Relaxed structures: I4/mcm Ta5Si3(101) on P63/mmc K3P(10-10)

2 cells of Ta5Si3(101) on 2 of K3P(10-10), with [010] along [0001]; the film is strained by +1.1% and +0.3% in the plane and −0.5% along its normal. The learned potential PET-MAD placed the film on the substrate, for up to three pairs of terminations. DFT then relaxed up to 6 Å on each side of the interface, with the rest of the substrate held and the rest of the film rigid, and the same atoms of each slab alone.

The interface (60 K, 20 P, 36 Si and 60 Ta atoms), relaxed in r2SCAN+rVV10:
176
Lattice="0 9.967 0 -11.2835 0 0 0 0 51.2" pbc="T T F"
K -8.458 7.478 6.69
K -2.816 7.478 6.69
K -5.644 0.736 8.218
K -0.002 0.736 8.218
K -5.646 4.244 8.209
K -0.004 4.244 8.209
P -5.652 7.471 8.46
P -0.011 7.471 8.46
P -8.468 2.488 9.838
P -2.827 2.488 9.838
K -8.47 5.769 10.009
K -2.828 5.769 10.009
K -8.466 9.175 10.016
K -2.824 9.175 10.016
K -5.645 2.49 11.509
K -0.004 2.49 11.509
K -5.642 7.466 11.674
K 0 7.466 11.674
K -8.463 0.808 13.244
K -2.821 0.808 13.244
K -8.463 4.175 13.244
K -2.821 4.175 13.244
P -8.463 7.475 13.244
P -2.821 7.475 13.244
P -5.642 2.492 14.872
P 0 2.492 14.872
K -5.642 5.792 14.872
K 0 5.792 14.872
K -5.642 9.159 14.872
K 0 9.159 14.872
K -8.463 2.492 16.501
K -2.821 2.492 16.501
K -8.463 7.475 16.501
K -2.821 7.475 16.501
K -5.642 0.808 18.13
K 0 0.808 18.13
K -5.642 4.175 18.13
K 0 4.175 18.13
P -5.642 7.475 18.13
P 0 7.475 18.13
P -8.463 2.492 19.758
P -2.821 2.492 19.758
K -8.463 5.792 19.758
K -2.821 5.792 19.758
K -8.463 9.159 19.758
K -2.821 9.159 19.758
K -5.642 2.492 21.387
K 0 2.492 21.387
K -5.642 7.475 21.387
K 0 7.475 21.387
K -8.463 0.808 23.015
K -2.821 0.808 23.015
K -8.463 4.175 23.015
K -2.821 4.175 23.015
P -8.463 7.475 23.015
P -2.821 7.475 23.015
P -5.642 2.492 24.644
P 0 2.492 24.644
K -5.642 5.792 24.644
K 0 5.792 24.644
K -5.642 9.159 24.644
K 0 9.159 24.644
K -8.361 2.173 26.17
K -2.799 2.288 26.225
K -8.52 7.262 26.267
K -2.912 7.598 26.324
K -5.595 3.759 27.824
P -5.816 6.914 27.784
P -0.094 7.388 27.848
K -11.044 0.49 28.212
K -10.776 4.312 28.196
K -3.091 5.836 29.33
K -8.487 8.243 29.661
K -4.564 8.852 29.89
K -7.374 5.323 30.698
K -1.825 1.296 30.84
K -0.39 6.695 31.029
K -6.686 1.551 31.074
P -9.819 2.78 31.317
P -4.567 3.965 31.358
Ta -10.113 0.975 32.979
Ta -4.498 5.974 32.966
Si -3.889 0.558 33.305
Ta -11.266 3.637 33.255
Si -5.907 3.79 33.309
Ta -5.663 8.577 33.336
Si -0.226 8.824 33.344
Ta -3.25 3.197 33.431
Si -9.503 5.581 33.351
Ta -8.902 8.163 33.508
Ta -8.414 3.123 33.738
Si -2.134 5.506 33.838
Ta -2.795 8.131 33.751
Si -7.8 0.501 33.911
Ta -1.445 1.052 34.297
Ta -7.06 6.008 34.278
Ta -5.726 1.67 34.92
Ta -0.075 6.652 34.913
Si -10.569 2.177 35.37
Si -4.913 7.137 35.388
Ta -4.441 4.542 35.548
Ta -1.279 3.817 35.622
Ta -6.917 8.781 35.639
Ta -10.077 9.54 35.612
Si -1.306 8.834 35.738
Si -6.958 3.848 35.753
Ta -9.535 4.57 35.892
Ta -3.888 9.552 35.892
Si -3.36 2.189 36.087
Si -9.024 7.171 36.133
Ta -8.219 1.645 36.49
Ta -2.558 6.629 36.475
Ta -1.238 1.034 37.218
Ta -6.875 6.02 37.217
Si -6.058 0.475 37.552
Si -0.418 5.453 37.556
Ta -5.571 3.045 37.852
Ta -2.457 3.814 37.946
Ta -11.215 8.026 37.852
Si -8.117 3.805 37.971
Ta -8.091 8.805 37.959
Si -2.473 8.785 37.967
Ta -10.676 3.061 38.1
Ta -5.035 8.044 38.1
Si -10.176 0.475 38.342
Si -4.534 5.458 38.342
Ta -3.746 1.013 38.748
Ta -9.387 5.997 38.748
Ta -8.029 1.62 39.435
Ta -2.387 6.603 39.435
Si -1.599 2.16 39.846
Si -7.241 7.143 39.846
Ta -6.741 4.556 40.08
Ta -1.099 9.539 40.08
Si -9.294 3.81 40.219
Ta -3.651 3.804 40.217
Ta -9.293 8.787 40.217
Si -3.652 8.793 40.219
Ta -0.558 4.558 40.352
Ta -6.2 9.541 40.352
Si -5.703 2.161 40.629
Si -0.061 7.144 40.629
Ta -10.535 1.593 40.956
Ta -4.893 6.576 40.956
Ta -3.562 0.994 41.703
Ta -9.204 5.977 41.703
Si -8.383 0.436 42.053
Si -2.741 5.42 42.053
Ta -7.885 3.017 42.253
Ta -2.244 8 42.253
Si -10.466 3.775 42.43
Si -4.824 8.759 42.43
Ta -1.676 3.027 42.577
Ta -4.812 3.78 42.555
Ta -7.317 8.01 42.577
Ta -10.454 8.763 42.555
Si -1.19 0.429 42.762
Si -6.832 5.412 42.762
Ta -6.074 0.978 43.323
Ta -0.432 5.962 43.323
Ta -10.312 1.59 43.88
Ta -4.67 6.573 43.88
Ta -8.966 4.534 44.37
Ta -3.325 9.517 44.37
Si -4.064 2.132 44.567
Ta -2.802 4.457 44.635
Si -9.706 7.115 44.567
Ta -8.443 9.441 44.635
Si -0.226 3.821 44.844
Ta -6.113 3.993 44.828
Si -5.867 8.805 44.844
Ta -0.472 8.977 44.828
Si -7.936 2.129 44.887
Si -2.294 7.112 44.887
Ta -1.584 1.667 45.08
Ta -7.226 6.65 45.08

The strained slab of I4/mcm Ta5Si3(101) alone (36 Si and 60 Ta atoms), relaxed in r2SCAN+rVV10:
96
Lattice="0 9.967 0 -11.2835 0 0 0 0 25.6" pbc="T T F"
Ta -9.833 0.393 6.777
Ta -4.191 5.377 6.777
Si -5.507 3.186 7.001
Si -9.108 4.895 7
Si -11.149 8.169 7.001
Si -3.466 9.878 7
Ta -10.894 3.017 7.065
Ta -5.252 8 7.065
Ta -2.955 2.53 7.225
Ta -8.597 7.513 7.225
Ta -8.079 2.514 7.46
Si -1.787 4.864 7.474
Ta -2.437 7.498 7.46
Si -7.428 9.848 7.473
Ta -1.078 0.406 7.996
Ta -6.72 5.389 7.996
Ta -5.348 1.033 8.531
Ta -10.989 6.017 8.531
Si -10.233 1.551 9.126
Si -4.591 6.535 9.126
Ta -0.953 3.188 9.307
Ta -4.084 3.936 9.285
Ta -6.595 8.171 9.307
Ta -9.726 8.92 9.285
Si -6.575 3.203 9.428
Si -0.934 8.187 9.428
Ta -9.163 3.933 9.596
Ta -3.522 8.917 9.596
Si -3.031 1.554 9.815
Si -8.673 6.537 9.815
Ta -7.846 1.012 10.152
Ta -2.204 5.996 10.152
Ta -0.885 0.395 10.921
Ta -6.527 5.379 10.921
Si -0.061 4.822 11.238
Si -5.703 9.806 11.238
Ta -5.223 2.403 11.548
Ta -10.864 7.386 11.548
Si -7.757 3.157 11.66
Ta -2.087 3.184 11.655
Si -2.115 8.14 11.66
Ta -7.729 8.167 11.655
Ta -10.323 2.42 11.795
Ta -4.681 7.403 11.795
Si -4.181 4.817 12.037
Si -9.823 9.801 12.037
Ta -3.392 0.372 12.443
Ta -9.034 5.356 12.443
Ta -7.675 0.979 13.13
Ta -2.034 5.962 13.13
Si -1.246 1.519 13.541
Si -6.888 6.502 13.541
Ta -6.387 3.915 13.776
Ta -0.745 8.898 13.776
Si -8.94 3.169 13.914
Ta -3.298 3.163 13.913
Ta -8.94 8.146 13.913
Si -3.299 8.152 13.914
Ta -0.205 3.917 14.047
Ta -5.846 8.9 14.047
Si -5.35 1.52 14.324
Si -10.992 6.503 14.324
Ta -10.181 0.952 14.651
Ta -4.54 5.935 14.651
Ta -3.208 0.353 15.398
Ta -8.85 5.336 15.398
Si -2.387 4.779 15.748
Si -8.029 9.762 15.748
Ta -7.532 2.376 15.948
Ta -1.89 7.359 15.948
Si -10.113 3.134 16.125
Si -4.471 8.118 16.125
Ta -4.459 3.139 16.25
Ta -10.101 8.122 16.25
Ta -1.322 2.386 16.273
Ta -6.964 7.369 16.273
Si -6.479 4.771 16.457
Si -0.837 9.755 16.457
Ta -5.72 0.337 17.018
Ta -0.079 5.321 17.018
Ta -9.958 0.949 17.575
Ta -4.316 5.932 17.575
Ta -8.613 3.893 18.065
Ta -2.971 8.876 18.065
Si -3.711 1.491 18.262
Ta -2.448 3.816 18.33
Si -9.353 6.474 18.262
Ta -8.09 8.8 18.33
Si -11.156 3.18 18.539
Ta -5.76 3.352 18.523
Si -5.514 8.163 18.539
Ta -0.118 8.336 18.523
Si -7.583 1.488 18.582
Si -1.941 6.471 18.582
Ta -1.231 1.026 18.775
Ta -6.872 6.009 18.775

The interface (60 K, 20 P, 36 Si and 60 Ta atoms), relaxed in r2SCAN+rVV10:
176
Lattice="0 9.967 0 -11.2835 0 0 0 0 51.2" pbc="T T F"
K -8.458 7.478 6.633
K -2.816 7.478 6.633
K -5.644 0.736 8.16
K -0.002 0.736 8.16
K -5.646 4.244 8.152
K -0.004 4.244 8.152
P -5.652 7.471 8.403
P -0.011 7.471 8.403
P -8.468 2.488 9.781
P -2.827 2.488 9.781
K -8.47 5.769 9.951
K -2.828 5.769 9.951
K -8.466 9.175 9.959
K -2.824 9.175 9.959
K -5.645 2.49 11.451
K -0.004 2.49 11.451
K -5.642 7.466 11.616
K 0 7.466 11.616
K -8.463 0.808 13.186
K -2.821 0.808 13.186
K -8.463 4.175 13.186
K -2.821 4.175 13.186
P -8.463 7.475 13.186
P -2.821 7.475 13.186
P -5.642 2.492 14.815
P 0 2.492 14.815
K -5.642 5.792 14.815
K 0 5.792 14.815
K -5.642 9.159 14.815
K 0 9.159 14.815
K -8.463 2.492 16.443
K -2.821 2.492 16.443
K -8.463 7.475 16.443
K -2.821 7.475 16.443
K -5.642 0.808 18.072
K 0 0.808 18.072
K -5.642 4.175 18.072
K 0 4.175 18.072
P -5.642 7.475 18.072
P 0 7.475 18.072
P -8.463 2.492 19.701
P -2.821 2.492 19.701
K -8.463 5.792 19.701
K -2.821 5.792 19.701
K -8.463 9.159 19.701
K -2.821 9.159 19.701
K -5.642 2.492 21.329
K 0 2.492 21.329
K -5.642 7.475 21.329
K 0 7.475 21.329
K -8.463 0.808 22.958
K -2.821 0.808 22.958
K -8.463 4.175 22.958
K -2.821 4.175 22.958
P -8.463 7.475 22.958
P -2.821 7.475 22.958
P -5.642 2.492 24.586
P 0 2.492 24.586
K -5.642 5.792 24.586
K 0 5.792 24.586
K -5.642 9.159 24.586
K 0 9.159 24.586
K -8.52 2.976 26.126
K -2.755 7.566 26.203
K -2.869 3.38 26.304
K -8.469 7.999 26.542
K -4.936 0.753 27.412
K -0.273 1.414 27.552
P -5.489 7.462 27.586
K -6.029 4.299 28.493
P -3.405 2.711 29.499
P -10.181 8.98 29.515
K -7.916 6.692 29.644
K -3.406 5.964 29.719
K -11.246 5.81 29.763
K -7.719 1.134 29.943
K -2.068 9.669 30.06
K -5.582 8.526 30.595
K -11.273 2.328 30.769
P -8.319 4.112 31.18
Ta -3.992 3.054 31.834
Ta -9.869 8.431 31.864
Ta -8.42 2.559 33.048
Ta -9.631 5.275 33.032
Si -4.192 5.39 32.99
Si -7.859 7.171 33.004
Ta -2.802 7.539 33.057
Ta -3.912 0.298 33.156
Si -9.884 0.523 33.233
Si -2.098 2.112 33.156
Si -0.31 7.03 33.237
Si -5.929 1.996 33.276
Ta -1.666 4.734 33.296
Ta -6.697 4.697 33.372
Ta -7.384 9.73 33.358
Ta -1.063 9.661 33.553
Ta -5.469 7.548 34.082
Ta -11.097 2.64 34.205
Ta -4.084 3.241 34.779
Ta -9.727 8.235 34.801
Si -9.006 3.798 35.24
Si -3.395 8.722 35.272
Ta -5.361 0.422 35.399
Ta -11.014 5.429 35.381
Ta -2.912 6.074 35.43
Ta -8.537 1.118 35.51
Si -5.399 5.38 35.509
Si -11.024 0.421 35.579
Ta -7.923 6.147 35.635
Ta -2.294 1.144 35.718
Si -1.744 3.745 35.894
Si -7.387 8.721 35.911
Ta -6.628 3.186 36.185
Ta -0.985 8.165 36.213
Ta -5.291 7.553 37.025
Ta -10.938 2.583 37.057
Si -10.125 7.008 37.349
Si -4.498 2.025 37.357
Ta -3.982 4.609 37.629
Ta -9.624 9.592 37.629
Ta -6.535 0.379 37.764
Si -0.893 0.372 37.765
Si -6.535 5.356 37.765
Ta -0.893 5.362 37.764
Ta -9.086 4.609 37.898
Ta -3.445 9.593 37.898
Si -8.586 2.023 38.14
Si -2.944 7.006 38.14
Ta -2.156 2.561 38.546
Ta -7.797 7.545 38.546
Ta -6.439 3.168 39.233
Ta -0.797 8.152 39.233
Si -0.009 3.708 39.644
Si -5.651 8.691 39.644
Ta -10.793 1.121 39.878
Ta -5.151 6.104 39.878
Ta -7.722 0.353 40.017
Si -2.074 0.38 39.997
Ta -2.08 5.336 40.017
Si -7.716 5.363 39.997
Ta -4.615 1.127 40.136
Ta -10.257 6.111 40.136
Si -4.128 3.705 40.412
Si -9.77 8.689 40.412
Ta -8.947 3.143 40.773
Ta -3.305 8.126 40.773
Ta -1.978 2.549 41.496
Ta -7.62 7.532 41.496
Si -6.775 1.992 41.846
Si -1.134 6.975 41.846
Ta -6.327 4.585 42.05
Ta -0.685 9.569 42.05
Si -3.258 0.358 42.24
Si -8.9 5.342 42.24
Ta -8.896 0.372 42.299
Ta -3.254 5.355 42.299
Ta -0.138 4.576 42.367
Ta -5.78 9.559 42.367
Si -10.919 1.993 42.591
Si -5.277 6.976 42.591
Ta -4.472 2.597 43.14
Ta -10.114 7.58 43.14
Ta -8.77 3.083 43.679
Ta -3.128 8.066 43.679
Ta -1.728 1.144 44.153
Si -2.278 3.745 44.173
Ta -7.37 6.128 44.153
Si -7.92 8.729 44.173
Ta -6.833 1.155 44.423
Ta -1.192 6.139 44.423
Si -4.298 0.349 44.515
Si -9.94 5.333 44.515
Ta -10.08 0.45 44.56
Ta -4.438 5.434 44.56
Si -6.395 3.748 44.68
Si -0.753 8.731 44.68

The strained slab of I4/mcm Ta5Si3(101) alone (36 Si and 60 Ta atoms), relaxed in r2SCAN+rVV10:
96
Lattice="0 9.967 0 -11.2835 0 0 0 0 25.6" pbc="T T F"
Ta -4.309 3.097 6.523
Ta -9.949 8.081 6.522
Si -2.137 2.073 7.339
Ta -8.569 2.594 7.288
Si -7.778 7.056 7.338
Ta -2.927 7.577 7.289
Ta -4.012 0.297 7.528
Si -9.927 0.44 7.461
Ta -9.654 5.28 7.528
Si -4.285 5.424 7.461
Ta -1.754 4.67 7.673
Ta -7.396 9.653 7.673
Si -6.159 2.006 7.926
Ta -6.783 4.662 7.924
Si -0.516 6.989 7.923
Ta -1.141 9.646 7.924
Ta -11.125 2.597 8.494
Ta -5.483 7.58 8.494
Ta -4.114 3.22 9.154
Ta -9.756 8.204 9.154
Si -9.01 3.742 9.608
Si -3.369 8.726 9.609
Ta -5.367 0.379 9.817
Ta -8.53 1.11 9.774
Ta -11.008 5.362 9.817
Ta -2.889 6.094 9.775
Si -11.024 0.409 9.928
Si -5.383 5.392 9.928
Ta -2.292 1.131 10.08
Ta -7.934 6.114 10.08
Si -1.769 3.724 10.278
Si -7.411 8.707 10.278
Ta -6.642 3.177 10.634
Ta -1 8.161 10.633
Ta -10.938 2.572 11.421
Ta -5.296 7.556 11.421
Si -4.508 2.009 11.762
Si -10.15 6.992 11.762
Ta -3.994 4.595 12.016
Ta -9.636 9.578 12.016
Ta -6.547 0.365 12.151
Si -0.905 0.359 12.152
Si -6.547 5.342 12.152
Ta -0.905 5.348 12.151
Ta -9.099 4.595 12.285
Ta -3.457 9.579 12.285
Si -8.598 2.009 12.527
Si -2.956 6.992 12.527
Ta -2.168 2.547 12.933
Ta -7.809 7.531 12.933
Ta -6.451 3.154 13.62
Ta -0.809 8.138 13.62
Si -0.021 3.694 14.031
Si -5.663 8.677 14.031
Ta -10.805 1.107 14.265
Ta -5.163 6.09 14.265
Ta -7.734 0.339 14.404
Si -2.086 0.366 14.384
Si -7.728 5.349 14.384
Ta -2.093 5.322 14.404
Ta -4.627 1.113 14.523
Ta -10.269 6.097 14.523
Si -4.14 3.691 14.799
Si -9.782 8.675 14.799
Ta -8.959 3.129 15.16
Ta -3.318 8.113 15.16
Ta -1.99 2.535 15.883
Ta -7.632 7.518 15.883
Si -6.787 1.978 16.233
Si -1.146 6.961 16.233
Ta -6.339 4.571 16.437
Ta -0.697 9.555 16.437
Si -3.27 0.344 16.627
Si -8.912 5.328 16.627
Ta -8.908 0.358 16.686
Ta -3.266 5.341 16.686
Ta -0.15 4.562 16.754
Ta -5.792 9.545 16.754
Si -10.931 1.979 16.978
Si -5.29 6.962 16.978
Ta -4.484 2.583 17.527
Ta -10.126 7.567 17.527
Ta -8.782 3.069 18.066
Ta -3.14 8.053 18.066
Ta -1.74 1.13 18.54
Ta -7.382 6.114 18.54
Si -2.291 3.732 18.559
Si -7.932 8.715 18.559
Ta -6.845 1.141 18.809
Ta -1.204 6.125 18.809
Si -4.31 0.336 18.902
Ta -10.092 0.436 18.947
Si -9.952 5.319 18.902
Ta -4.451 5.42 18.947
Si -6.407 3.734 19.066
Si -0.765 8.717 19.066

The interface (60 K, 20 P, 36 Si and 60 Ta atoms), relaxed in r2SCAN+rVV10:
176
Lattice="0 9.967 0 -11.2835 0 0 0 0 51.2" pbc="T T F"
K -8.458 7.478 6.548
K -2.816 7.478 6.548
K -5.644 0.736 8.075
K -0.002 0.736 8.075
K -5.646 4.244 8.066
K -0.004 4.244 8.066
P -5.652 7.471 8.318
P -0.011 7.471 8.318
P -8.468 2.488 9.696
P -2.827 2.488 9.696
K -8.47 5.769 9.866
K -2.828 5.769 9.866
K -8.466 9.175 9.873
K -2.824 9.175 9.873
K -5.645 2.49 11.366
K -0.004 2.49 11.366
K -5.642 7.466 11.531
K 0 7.466 11.531
K -8.463 0.808 13.101
K -2.821 0.808 13.101
K -8.463 4.175 13.101
K -2.821 4.175 13.101
P -8.463 7.475 13.101
P -2.821 7.475 13.101
P -5.642 2.492 14.729
P 0 2.492 14.729
K -5.642 5.792 14.729
K 0 5.792 14.729
K -5.642 9.159 14.729
K 0 9.159 14.729
K -8.463 2.492 16.358
K -2.821 2.492 16.358
K -8.463 7.475 16.358
K -2.821 7.475 16.358
K -5.642 0.808 17.987
K 0 0.808 17.987
K -5.642 4.175 17.987
K 0 4.175 17.987
P -5.642 7.475 17.987
P 0 7.475 17.987
P -8.463 2.492 19.615
P -2.821 2.492 19.615
K -8.463 5.792 19.615
K -2.821 5.792 19.615
K -8.463 9.159 19.615
K -2.821 9.159 19.615
K -5.642 2.492 21.244
K 0 2.492 21.244
K -5.642 7.475 21.244
K 0 7.475 21.244
K -8.463 0.808 22.873
K -2.821 0.808 22.873
K -8.463 4.175 22.873
K -2.821 4.175 22.873
P -8.463 7.475 22.873
P -2.821 7.475 22.873
P -5.642 2.492 24.501
P 0 2.492 24.501
K -5.642 5.792 24.501
K 0 5.792 24.501
K -5.642 9.159 24.501
K 0 9.159 24.501
K -2.915 7.219 26.054
K -8.4 7.32 26.171
K -8.321 2.048 26.257
K -3.213 3.367 26.339
K -1.503 0.511 26.949
K -10.906 4.079 27.322
P -5.562 7.978 27.543
P -0.067 7.319 27.587
K -5.465 1.304 27.724
K -2.677 8.303 29.321
K -8.317 8.621 29.38
P -2.827 1.853 29.682
K -2.046 4.95 29.679
K -6.034 5.488 29.716
K -11.268 0.447 29.926
P -7.507 2.268 30.247
K -9.872 4.907 30.309
K -5.152 9.742 30.401
Ta -5.788 2.657 32.101
Ta -2.755 2.031 32.151
Ta -8.915 1.891 32.303
Si -0.174 2.739 32.298
Si -3.914 4.39 32.251
Ta -0.178 7.55 32.314
Si -9.524 9.302 32.326
Si -5.936 7.601 32.374
Ta -3.349 6.906 32.521
Ta -8.485 6.943 32.729
Si -2.403 9.344 32.746
Si -8.036 4.37 32.932
Ta -1.458 4.934 33.178
Ta -7.152 9.825 33.336
Ta -0.192 0.456 33.746
Ta -5.791 5.425 33.82
Si -4.852 1.009 33.925
Si -10.637 6.018 34.324
Ta -6.961 2.608 34.497
Si -1.4 2.662 34.509
Ta -10.123 3.419 34.495
Ta -4.523 8.423 34.527
Ta -1.376 7.669 34.559
Ta -3.956 3.387 34.734
Si -7.017 7.63 34.68
Ta -9.595 8.393 34.834
Si -9.111 1.036 34.984
Si -3.492 6.013 35.069
Ta -2.65 0.494 35.365
Ta -8.293 5.437 35.436
Ta -1.307 4.846 36.071
Ta -6.984 9.826 36.122
Si -6.118 4.278 36.425
Si -0.508 9.306 36.463
Ta -0.016 1.909 36.699
Ta -8.169 2.662 36.828
Si -2.549 2.653 36.84
Ta -5.662 6.867 36.772
Si -8.204 7.628 36.89
Ta -2.539 7.662 36.86
Ta -5.092 1.912 36.972
Ta -10.775 6.898 37.02
Si -10.261 4.307 37.239
Si -4.619 9.29 37.239
Ta -3.83 4.845 37.644
Ta -9.472 9.829 37.644
Ta -2.472 0.469 38.331
Ta -8.113 5.452 38.331
Si -7.326 1.008 38.742
Si -1.684 5.992 38.742
Ta -1.183 3.404 38.977
Ta -6.825 8.388 38.977
Ta -9.378 2.652 39.114
Si -3.737 2.658 39.116
Si -9.378 7.642 39.116
Ta -3.736 7.635 39.114
Ta -6.285 3.406 39.249
Ta -0.643 8.389 39.249
Si -0.144 1.01 39.489
Si -5.785 5.994 39.489
Ta -4.994 0.449 39.847
Ta -10.636 5.433 39.847
Ta -3.641 4.835 40.582
Ta -9.282 9.818 40.582
Si -8.513 4.277 40.964
Si -2.871 9.26 40.964
Ta -2.352 1.877 41.177
Ta -7.994 6.86 41.177
Si -4.906 2.618 41.338
Si -10.548 7.602 41.338
Ta -10.564 2.637 41.416
Ta -4.922 7.62 41.416
Ta -7.405 1.892 41.485
Ta -1.763 6.876 41.485
Si -1.296 4.255 41.673
Si -6.938 9.238 41.673
Ta -6.169 4.8 42.104
Ta -0.528 9.784 42.104
Ta -4.788 0.411 42.771
Ta -10.43 5.394 42.771
Si -9.736 1.069 43.344
Ta -3.496 3.427 43.316
Si -4.095 6.053 43.344
Ta -9.137 8.41 43.316
Ta -8.473 3.376 43.571
Ta -2.831 8.36 43.571
Ta -0.576 2.729 43.722
Ta -6.218 7.712 43.722
Si -5.952 2.567 43.827
Si -0.31 7.551 43.827
Si -2.498 1.002 43.934
Si -8.14 5.986 43.934
Ta -7.337 0.451 44.012
Ta -1.696 5.435 44.012
Ta -5.959 4.907 44.729
Ta -0.317 9.891 44.729

The strained slab of I4/mcm Ta5Si3(101) alone (36 Si and 60 Ta atoms), relaxed in r2SCAN+rVV10:
96
Lattice="0 9.967 0 -11.2835 0 0 0 0 25.6" pbc="T T F"
Si -3.857 4.258 6.51
Si -9.499 9.242 6.51
Ta -5.81 2.563 6.627
Ta -0.168 7.546 6.627
Ta -9.008 1.85 6.739
Si -0.283 2.677 6.666
Ta -3.366 6.834 6.739
Si -5.925 7.661 6.666
Ta -2.846 1.906 7.009
Ta -8.488 6.89 7.009
Si -7.961 4.246 7.103
Si -2.319 9.229 7.103
Ta -1.48 4.894 7.516
Ta -7.122 9.877 7.516
Ta -0.137 0.426 8.055
Ta -5.779 5.409 8.054
Si -4.978 0.999 8.611
Si -10.619 5.982 8.611
Ta -10.087 3.387 8.81
Ta -4.445 8.37 8.809
Ta -6.984 2.632 8.906
Si -1.347 2.651 8.936
Si -6.989 7.634 8.936
Ta -1.342 7.616 8.906
Ta -3.928 3.373 9.106
Ta -9.57 8.356 9.106
Si -9.103 1.002 9.323
Si -3.461 5.985 9.323
Ta -2.627 0.455 9.703
Ta -8.269 5.439 9.703
Ta -1.316 4.842 10.425
Ta -6.958 9.826 10.425
Si -6.13 4.291 10.794
Si -0.489 9.274 10.794
Ta -0.003 1.883 11.065
Ta -5.644 6.867 11.064
Ta -8.179 2.644 11.18
Si -2.544 2.629 11.193
Si -8.186 7.613 11.193
Ta -2.537 7.627 11.18
Ta -5.104 1.899 11.328
Ta -10.745 6.883 11.328
Si -10.253 4.288 11.57
Si -4.612 9.272 11.57
Ta -3.823 4.827 11.976
Ta -9.464 9.81 11.976
Ta -2.464 0.45 12.663
Ta -8.106 5.433 12.663
Si -7.318 0.99 13.073
Si -1.677 5.973 13.073
Ta -1.176 3.386 13.308
Ta -6.818 8.369 13.308
Ta -9.37 2.633 13.445
Si -3.729 2.64 13.447
Si -9.371 7.623 13.447
Ta -3.728 7.617 13.445
Ta -6.277 3.387 13.58
Ta -0.635 8.371 13.58
Si -0.136 0.992 13.821
Si -5.778 5.975 13.821
Ta -4.987 0.431 14.178
Ta -10.629 5.414 14.178
Ta -3.633 4.816 14.913
Ta -9.275 9.8 14.913
Si -8.505 4.258 15.295
Si -2.864 9.242 15.295
Ta -2.345 1.858 15.509
Ta -7.986 6.842 15.509
Ta -10.557 2.618 15.748
Si -4.899 2.6 15.669
Si -10.541 7.583 15.669
Ta -4.915 7.602 15.748
Ta -7.397 1.874 15.816
Ta -1.756 6.857 15.816
Si -1.289 4.236 16.004
Si -6.93 9.22 16.004
Ta -6.162 4.782 16.435
Ta -0.52 9.765 16.435
Ta -4.781 0.393 17.102
Ta -10.423 5.376 17.102
Ta -3.488 3.408 17.647
Ta -9.13 8.392 17.647
Si -9.729 1.051 17.675
Si -4.087 6.034 17.675
Ta -8.465 3.357 17.902
Ta -2.824 8.341 17.902
Ta -0.569 2.71 18.053
Ta -6.21 7.694 18.053
Si -5.945 2.549 18.158
Si -0.303 7.532 18.158
Ta -7.33 0.433 18.343
Si -2.49 0.984 18.265
Ta -1.688 5.416 18.343
Si -8.132 5.967 18.265
Ta -5.951 4.889 19.06
Ta -0.31 9.872 19.06
